Relaxed surfaces of CoAl4Be2 (Cmcm)

Miller indices refer to the conventional cell with roughly a = 7.2 Å, b = 5.9 Å, c = 8.2 Å. A slab's termination, or an adsorbate's site, needn't be the most stable one. Unless it was free, the lattice is the bulk crystal's, which may come from another functional.

A (111) slab (24 Al, 12 Be and 6 Co atoms), relaxed in RPBE:
42
Lattice="4.6933 0 0 0.7837 9.7271 0 0 0 24.9979" pbc="T T F"
Al 4.116 7.086 7.039
Al 2.585 9.353 7.063
Al 4.99 4.595 7.312
Al 0.302 1.863 7.543
Be 2.378 3.26 7.574
Co 4.959 9.271 7.686
Be 2.636 5.418 8.358
Be 1.527 7.487 8.438
Al 2.976 1.16 9.067
Co 3.728 3.601 9.237
Al 3.808 8.137 9.497
Be 1.506 9.621 9.531
Al 4.993 5.687 9.783
Al 1.354 3.131 9.856
Al 1.788 7.478 11.126
Al 2.904 4.958 11.172
Be 1.631 1.016 11.392
Al 3.962 2.435 11.357
Co 4.125 7.108 11.732
Al 4.827 9.503 11.678
Be 1.64 3.116 12.547
Be 0.702 5.331 12.451
Co 2.91 1.34 13.266
Al 2.992 8.671 13.32
Al 3.074 6.012 13.641
Be 0.711 7.431 13.606
Al 4.132 3.489 13.826
Al 0.555 0.969 13.872
Al 0.988 5.316 15.141
Al 2.043 2.761 15.214
Al 3.227 0.31 15.501
Be 1.62 8.554 15.467
Co 3.308 4.846 15.761
Al 4.059 7.287 15.931
Be 0.815 0.96 16.56
Be 4.4 3.029 16.64
Co 2.861 8.903 17.312
Be 4.658 5.188 17.424
Al 2.041 6.584 17.455
Al 2.046 3.852 17.686
Al 5.235 8.822 17.935
Al 2.92 1.361 17.959

A (111) slab with Cl added as an adsorbate (48 Al, 24 Be, 1 Cl and 12 Co atoms), relaxed in RPBE with the first 44 atoms held:
85
Lattice="9.3866 0 0 0.7837 9.7271 0 0 0 24.9979" pbc="T T F"
Al 4.116 7.086 5.789
Al 8.809 7.086 5.789
Al 2.585 9.353 5.813
Al 7.278 9.353 5.813
Al 4.99 4.595 6.062
Al 9.683 4.595 6.062
Al 0.302 1.863 6.293
Al 4.995 1.863 6.293
Be 2.378 3.26 6.324
Be 7.071 3.26 6.324
Co 4.959 9.271 6.436
Co 9.652 9.271 6.436
Be 2.636 5.418 7.108
Be 7.329 5.418 7.108
Be 1.527 7.487 7.188
Be 6.221 7.487 7.188
Al 2.976 1.16 7.817
Al 7.67 1.16 7.817
Co 3.728 3.601 7.987
Co 8.421 3.601 7.987
Al 3.808 8.137 8.247
Al 8.501 8.137 8.247
Be 1.506 9.621 8.281
Be 6.199 9.621 8.281
Al 4.993 5.687 8.533
Al 9.686 5.687 8.533
Al 1.354 3.131 8.606
Al 6.047 3.131 8.606
Al 2.904 4.958 9.922
Al 7.597 4.958 9.922
Al 1.788 7.478 9.876
Al 6.481 7.478 9.876
Be 1.631 1.016 10.142
Be 6.324 1.016 10.142
Al 3.962 2.435 10.107
Al 8.655 2.435 10.107
Al 4.827 9.503 10.428
Al 9.52 9.503 10.428
Co 4.125 7.108 10.482
Co 8.819 7.108 10.482
Be 0.702 5.331 11.201
Be 5.395 5.331 11.201
Be 1.64 3.116 11.297
Be 6.334 3.116 11.297
Co 2.913 1.341 12.012
Co 7.602 1.344 12.022
Al 2.997 8.668 12.075
Al 7.692 8.661 12.079
Be 0.713 7.431 12.346
Al 3.093 6.003 12.394
Al 7.73 6.002 12.39
Be 5.403 7.415 12.359
Al 0.559 0.971 12.609
Al 5.248 0.961 12.612
Al 4.14 3.49 12.586
Al 8.828 3.497 12.571
Al 1.01 5.325 13.872
Al 2.041 2.765 13.969
Al 6.741 2.764 13.959
Al 5.669 5.304 13.972
Al 3.236 0.319 14.247
Al 7.927 0.313 14.247
Be 6.311 8.541 14.208
Be 1.608 8.572 14.198
Co 3.316 4.842 14.535
Co 8.03 4.855 14.522
Al 8.741 7.302 14.645
Al 4.031 7.285 14.673
Be 5.514 0.943 15.296
Be 0.811 0.951 15.285
Be 4.405 3.016 15.365
Be 9.101 3.022 15.4
Co 2.855 8.904 16.041
Co 7.554 8.907 16.06
Be 9.416 5.194 16.159
Al 6.761 6.585 16.198
Al 2.084 6.587 16.289
Al 6.754 3.86 16.418
Be 4.555 5.141 16.422
Al 2.1 3.855 16.488
Al 2.891 1.348 16.706
Al 7.611 1.357 16.707
Al 5.227 8.812 16.658
Al 9.929 8.807 16.665
Cl 3.508 5.364 18.219

A (111) slab with Cl added as an adsorbate (48 Al, 24 Be, 1 Cl and 12 Co atoms), relaxed in RPBE with the first 44 atoms held:
85
Lattice="9.3866 0 0 0.7837 9.7271 0 0 0 24.9979" pbc="T T F"
Al 4.116 7.086 5.789
Al 8.809 7.086 5.789
Al 2.585 9.353 5.813
Al 7.278 9.353 5.813
Al 4.99 4.595 6.062
Al 9.683 4.595 6.062
Al 0.302 1.863 6.293
Al 4.995 1.863 6.293
Be 2.378 3.26 6.324
Be 7.071 3.26 6.324
Co 4.959 9.271 6.436
Co 9.652 9.271 6.436
Be 2.636 5.418 7.108
Be 7.329 5.418 7.108
Be 1.527 7.487 7.188
Be 6.221 7.487 7.188
Al 2.976 1.16 7.817
Al 7.67 1.16 7.817
Co 3.728 3.601 7.987
Co 8.421 3.601 7.987
Al 3.808 8.137 8.247
Al 8.501 8.137 8.247
Be 1.506 9.621 8.281
Be 6.199 9.621 8.281
Al 4.993 5.687 8.533
Al 9.686 5.687 8.533
Al 1.354 3.131 8.606
Al 6.047 3.131 8.606
Al 2.904 4.958 9.922
Al 7.597 4.958 9.922
Al 1.788 7.478 9.876
Al 6.481 7.478 9.876
Be 1.631 1.016 10.142
Be 6.324 1.016 10.142
Al 3.962 2.435 10.107
Al 8.655 2.435 10.107
Al 4.827 9.503 10.428
Al 9.52 9.503 10.428
Co 4.125 7.108 10.482
Co 8.819 7.108 10.482
Be 0.702 5.331 11.201
Be 5.395 5.331 11.201
Be 1.64 3.116 11.297
Be 6.334 3.116 11.297
Co 2.912 1.346 12.028
Co 7.604 1.343 12.022
Al 7.644 8.668 12.023
Al 2.989 8.679 12.07
Al 3.072 6.03 12.383
Al 7.776 6.014 12.403
Be 0.693 7.442 12.369
Be 5.398 7.423 12.358
Al 0.562 0.996 12.635
Al 5.254 0.994 12.633
Al 4.129 3.498 12.571
Al 8.813 3.493 12.575
Al 0.994 5.295 13.87
Al 5.678 5.307 13.875
Al 2.072 2.75 13.98
Al 6.766 2.733 14.023
Al 7.912 0.186 14.158
Be 1.628 8.565 14.224
Be 6.323 8.553 14.197
Al 3.246 0.314 14.257
Co 3.305 4.86 14.482
Co 7.998 4.83 14.55
Al 8.772 7.244 14.701
Al 4.072 7.306 14.658
Be 5.555 0.972 15.332
Be 9.228 3.03 15.258
Be 0.792 0.96 15.354
Be 4.412 3.062 15.434
Co 7.581 8.895 16.039
Co 2.878 8.903 16.062
Be 4.579 5.223 16.185
Be 9.408 5.155 16.16
Al 2.081 6.565 16.197
Al 6.704 6.628 16.192
Al 2.089 3.857 16.447
Al 6.589 3.98 16.4
Al 7.805 1.284 16.57
Al 2.928 1.364 16.722
Al 9.952 8.74 16.697
Al 5.256 8.865 16.673
Cl 7.351 2.801 18.313

A (111) slab with Cl added as an adsorbate (48 Al, 24 Be, 1 Cl and 12 Co atoms), relaxed in RPBE with the first 44 atoms held:
85
Lattice="9.3866 0 0 0.7837 9.7271 0 0 0 24.9979" pbc="T T F"
Al 4.116 7.086 5.789
Al 8.809 7.086 5.789
Al 2.585 9.353 5.813
Al 7.278 9.353 5.813
Al 4.99 4.595 6.062
Al 9.683 4.595 6.062
Al 0.302 1.863 6.293
Al 4.995 1.863 6.293
Be 2.378 3.26 6.324
Be 7.071 3.26 6.324
Co 4.959 9.271 6.436
Co 9.652 9.271 6.436
Be 2.636 5.418 7.108
Be 7.329 5.418 7.108
Be 1.527 7.487 7.188
Be 6.221 7.487 7.188
Al 2.976 1.16 7.817
Al 7.67 1.16 7.817
Co 3.728 3.601 7.987
Co 8.421 3.601 7.987
Al 3.808 8.137 8.247
Al 8.501 8.137 8.247
Be 1.506 9.621 8.281
Be 6.199 9.621 8.281
Al 4.993 5.687 8.533
Al 9.686 5.687 8.533
Al 1.354 3.131 8.606
Al 6.047 3.131 8.606
Al 2.904 4.958 9.922
Al 7.597 4.958 9.922
Al 1.788 7.478 9.876
Al 6.481 7.478 9.876
Be 1.631 1.016 10.142
Be 6.324 1.016 10.142
Al 3.962 2.435 10.107
Al 8.655 2.435 10.107
Al 4.827 9.503 10.428
Al 9.52 9.503 10.428
Co 4.125 7.108 10.482
Co 8.819 7.108 10.482
Be 0.702 5.331 11.201
Be 5.395 5.331 11.201
Be 1.64 3.116 11.297
Be 6.334 3.116 11.297
Co 2.911 1.34 12.022
Co 7.597 1.337 12.023
Al 3.044 8.671 12.129
Al 7.701 8.663 12.088
Al 3.081 6.001 12.384
Al 7.77 6.005 12.392
Be 0.717 7.44 12.354
Be 5.415 7.421 12.35
Al 0.551 0.933 12.604
Al 5.236 0.933 12.63
Al 4.142 3.475 12.585
Al 8.823 3.479 12.581
Al 1.986 2.793 13.883
Al 0.979 5.339 13.874
Al 5.672 5.324 13.883
Al 6.716 2.762 13.956
Be 6.319 8.538 14.219
Be 1.614 8.571 14.223
Al 7.943 0.333 14.279
Al 3.242 0.446 14.382
Co 3.301 4.839 14.508
Co 7.995 4.837 14.522
Al 4.04 7.316 14.635
Al 8.751 7.299 14.665
Be 5.553 0.933 15.31
Be 0.852 0.986 15.368
Be 4.33 2.966 15.43
Be 9.079 3.006 15.392
Co 2.868 8.898 16.058
Co 7.565 8.885 16.067
Be 4.653 5.167 16.161
Be 9.367 5.181 16.16
Al 2.059 6.564 16.19
Al 6.751 6.553 16.192
Al 2.037 3.761 16.366
Al 6.715 3.812 16.436
Al 5.236 8.776 16.659
Al 9.945 8.8 16.693
Al 7.601 1.337 16.758
Al 2.802 1.259 17.12
Cl 3.244 1.425 19.251

A (111) slab with OH added as an adsorbate (48 Al, 24 Be, 12 Co, 1 H and 1 O atoms), relaxed in RPBE with the first 44 atoms held:
86
Lattice="9.3866 0 0 0.7837 9.7271 0 0 0 24.9979" pbc="T T F"
Al 4.116 7.086 5.789
Al 8.809 7.086 5.789
Al 2.585 9.353 5.813
Al 7.278 9.353 5.813
Al 4.99 4.595 6.062
Al 9.683 4.595 6.062
Al 0.302 1.863 6.293
Al 4.995 1.863 6.293
Be 2.378 3.26 6.324
Be 7.071 3.26 6.324
Co 4.959 9.271 6.436
Co 9.652 9.271 6.436
Be 2.636 5.418 7.108
Be 7.329 5.418 7.108
Be 1.527 7.487 7.188
Be 6.221 7.487 7.188
Al 2.976 1.16 7.817
Al 7.67 1.16 7.817
Co 3.728 3.601 7.987
Co 8.421 3.601 7.987
Al 3.808 8.137 8.247
Al 8.501 8.137 8.247
Be 1.506 9.621 8.281
Be 6.199 9.621 8.281
Al 4.993 5.687 8.533
Al 9.686 5.687 8.533
Al 1.354 3.131 8.606
Al 6.047 3.131 8.606
Al 2.904 4.958 9.922
Al 7.597 4.958 9.922
Al 1.788 7.478 9.876
Al 6.481 7.478 9.876
Be 1.631 1.016 10.142
Be 6.324 1.016 10.142
Al 3.962 2.435 10.107
Al 8.655 2.435 10.107
Al 4.827 9.503 10.428
Al 9.52 9.503 10.428
Co 4.125 7.108 10.482
Co 8.819 7.108 10.482
Be 0.702 5.331 11.201
Be 5.395 5.331 11.201
Be 1.64 3.116 11.297
Be 6.334 3.116 11.297
Co 2.917 1.342 12.01
Co 7.604 1.349 12.019
Al 3.005 8.658 12.083
Al 7.696 8.661 12.084
Be 0.715 7.43 12.346
Al 3.077 5.976 12.378
Al 7.706 5.987 12.384
Be 5.395 7.416 12.36
Al 0.558 0.957 12.606
Al 5.255 0.959 12.618
Al 4.176 3.494 12.596
Al 8.842 3.499 12.592
Al 2.038 2.776 13.898
Al 1.019 5.362 13.923
Al 6.733 2.786 13.97
Al 5.665 5.348 14.033
Al 3.226 0.331 14.246
Be 6.303 8.534 14.205
Be 1.597 8.587 14.201
Al 7.927 0.345 14.252
Co 3.317 4.833 14.533
Co 8.03 4.875 14.539
Al 3.948 7.305 14.613
Al 8.706 7.332 14.589
Be 0.824 0.977 15.333
Be 5.502 0.952 15.319
Be 4.391 3.023 15.399
Be 9.067 3.03 15.396
Co 2.852 8.902 16.049
Co 7.563 8.911 16.054
Be 9.411 5.238 16.199
Al 6.843 6.575 16.254
Al 1.976 3.74 16.362
Al 6.733 3.864 16.448
Be 4.508 5.165 16.481
Al 2.226 6.522 16.481
Al 9.934 8.726 16.641
Al 5.231 8.767 16.607
Al 2.963 1.319 16.719
Al 7.64 1.348 16.711
O 3.53 5.668 17.673
H 3.888 6.155 18.433

A (111) slab with OH added as an adsorbate (48 Al, 24 Be, 12 Co, 1 H and 1 O atoms), relaxed in RPBE with the first 44 atoms held:
86
Lattice="9.3866 0 0 0.7837 9.7271 0 0 0 24.9979" pbc="T T F"
Al 4.116 7.086 5.789
Al 8.809 7.086 5.789
Al 2.585 9.353 5.813
Al 7.278 9.353 5.813
Al 4.99 4.595 6.062
Al 9.683 4.595 6.062
Al 0.302 1.863 6.293
Al 4.995 1.863 6.293
Be 2.378 3.26 6.324
Be 7.071 3.26 6.324
Co 4.959 9.271 6.436
Co 9.652 9.271 6.436
Be 2.636 5.418 7.108
Be 7.329 5.418 7.108
Be 1.527 7.487 7.188
Be 6.221 7.487 7.188
Al 2.976 1.16 7.817
Al 7.67 1.16 7.817
Co 3.728 3.601 7.987
Co 8.421 3.601 7.987
Al 3.808 8.137 8.247
Al 8.501 8.137 8.247
Be 1.506 9.621 8.281
Be 6.199 9.621 8.281
Al 4.993 5.687 8.533
Al 9.686 5.687 8.533
Al 1.354 3.131 8.606
Al 6.047 3.131 8.606
Al 2.904 4.958 9.922
Al 7.597 4.958 9.922
Al 1.788 7.478 9.876
Al 6.481 7.478 9.876
Be 1.631 1.016 10.142
Be 6.324 1.016 10.142
Al 3.962 2.435 10.107
Al 8.655 2.435 10.107
Al 4.827 9.503 10.428
Al 9.52 9.503 10.428
Co 4.125 7.108 10.482
Co 8.819 7.108 10.482
Be 0.702 5.331 11.201
Be 5.395 5.331 11.201
Be 1.64 3.116 11.297
Be 6.334 3.116 11.297
Co 2.911 1.343 12.016
Co 7.602 1.345 12.025
Al 2.958 8.667 12.029
Al 7.678 8.68 12.067
Al 3.084 6.015 12.406
Al 7.766 6.031 12.385
Be 0.707 7.424 12.359
Be 5.387 7.442 12.371
Al 0.558 0.988 12.621
Al 5.253 0.999 12.636
Al 4.121 3.495 12.57
Al 8.824 3.501 12.567
Al 0.986 5.306 13.879
Al 5.688 5.291 13.877
Al 2.066 2.735 14.001
Al 6.778 2.745 13.982
Al 3.214 0.206 14.167
Al 7.941 0.3 14.247
Be 1.633 8.552 14.202
Be 6.323 8.569 14.228
Co 8.003 4.863 14.483
Co 3.304 4.825 14.554
Al 4.087 7.253 14.704
Al 8.767 7.299 14.668
Be 4.553 3.031 15.229
Be 0.856 0.959 15.299
Be 5.487 0.966 15.355
Be 9.11 3.062 15.416
Co 2.894 8.904 16.05
Co 7.573 8.904 16.063
Be 4.709 5.156 16.165
Be 9.296 5.198 16.191
Al 2.026 6.617 16.19
Al 6.767 6.567 16.197
Al 6.783 3.86 16.447
Al 1.921 3.953 16.404
Al 3.115 1.312 16.567
Al 7.631 1.364 16.705
Al 5.262 8.76 16.702
Al 9.954 8.86 16.67
O 2.553 2.718 17.716
H 1.861 2.443 18.345

A (111) slab (48 Al, 24 Be and 12 Co atoms), relaxed in RPBE with the first 44 atoms held:
84
Lattice="9.3866 0 0 0.7837 9.7271 0 0 0 24.9979" pbc="T T F"
Al 4.116 7.086 5.789
Al 8.809 7.086 5.789
Al 2.585 9.353 5.813
Al 7.278 9.353 5.813
Al 4.99 4.595 6.062
Al 9.683 4.595 6.062
Al 0.302 1.863 6.293
Al 4.995 1.863 6.293
Be 2.378 3.26 6.324
Be 7.071 3.26 6.324
Co 4.959 9.271 6.436
Co 9.652 9.271 6.436
Be 2.636 5.418 7.108
Be 7.329 5.418 7.108
Be 1.527 7.487 7.188
Be 6.221 7.487 7.188
Al 2.976 1.16 7.817
Al 7.67 1.16 7.817
Co 3.728 3.601 7.987
Co 8.421 3.601 7.987
Al 3.808 8.137 8.247
Al 8.501 8.137 8.247
Be 1.506 9.621 8.281
Be 6.199 9.621 8.281
Al 4.993 5.687 8.533
Al 9.686 5.687 8.533
Al 1.354 3.131 8.606
Al 6.047 3.131 8.606
Al 2.904 4.958 9.922
Al 7.597 4.958 9.922
Al 1.788 7.478 9.876
Al 6.481 7.478 9.876
Be 1.631 1.016 10.142
Be 6.324 1.016 10.142
Al 3.962 2.435 10.107
Al 8.655 2.435 10.107
Al 4.827 9.503 10.428
Al 9.52 9.503 10.428
Co 4.125 7.108 10.482
Co 8.819 7.108 10.482
Be 0.702 5.331 11.201
Be 5.395 5.331 11.201
Be 1.64 3.116 11.297
Be 6.334 3.116 11.297
Co 2.91 1.341 12.018
Co 7.603 1.341 12.018
Al 2.994 8.671 12.074
Al 7.687 8.67 12.074
Al 3.075 6.015 12.392
Al 7.768 6.014 12.392
Be 0.709 7.431 12.358
Be 5.401 7.433 12.357
Al 0.554 0.968 12.621
Al 5.247 0.969 12.62
Al 4.128 3.491 12.575
Al 8.821 3.489 12.576
Al 0.986 5.315 13.889
Al 5.677 5.314 13.888
Al 2.041 2.759 13.967
Al 6.735 2.758 13.966
Be 1.615 8.559 14.212
Be 6.308 8.559 14.211
Al 3.226 0.314 14.253
Al 7.919 0.313 14.252
Co 3.304 4.847 14.514
Co 7.996 4.848 14.516
Al 4.056 7.295 14.672
Al 8.748 7.294 14.673
Be 0.808 0.96 15.307
Be 5.501 0.961 15.307
Be 4.394 3.025 15.377
Be 9.087 3.024 15.389
Co 2.854 8.906 16.062
Co 7.546 8.904 16.061
Be 4.655 5.195 16.17
Be 9.348 5.189 16.17
Al 2.041 6.585 16.199
Al 6.73 6.585 16.197
Al 2.033 3.853 16.439
Al 6.724 3.853 16.436
Al 2.908 1.367 16.708
Al 7.602 1.364 16.707
Al 5.227 8.823 16.679
Al 9.92 8.824 16.677
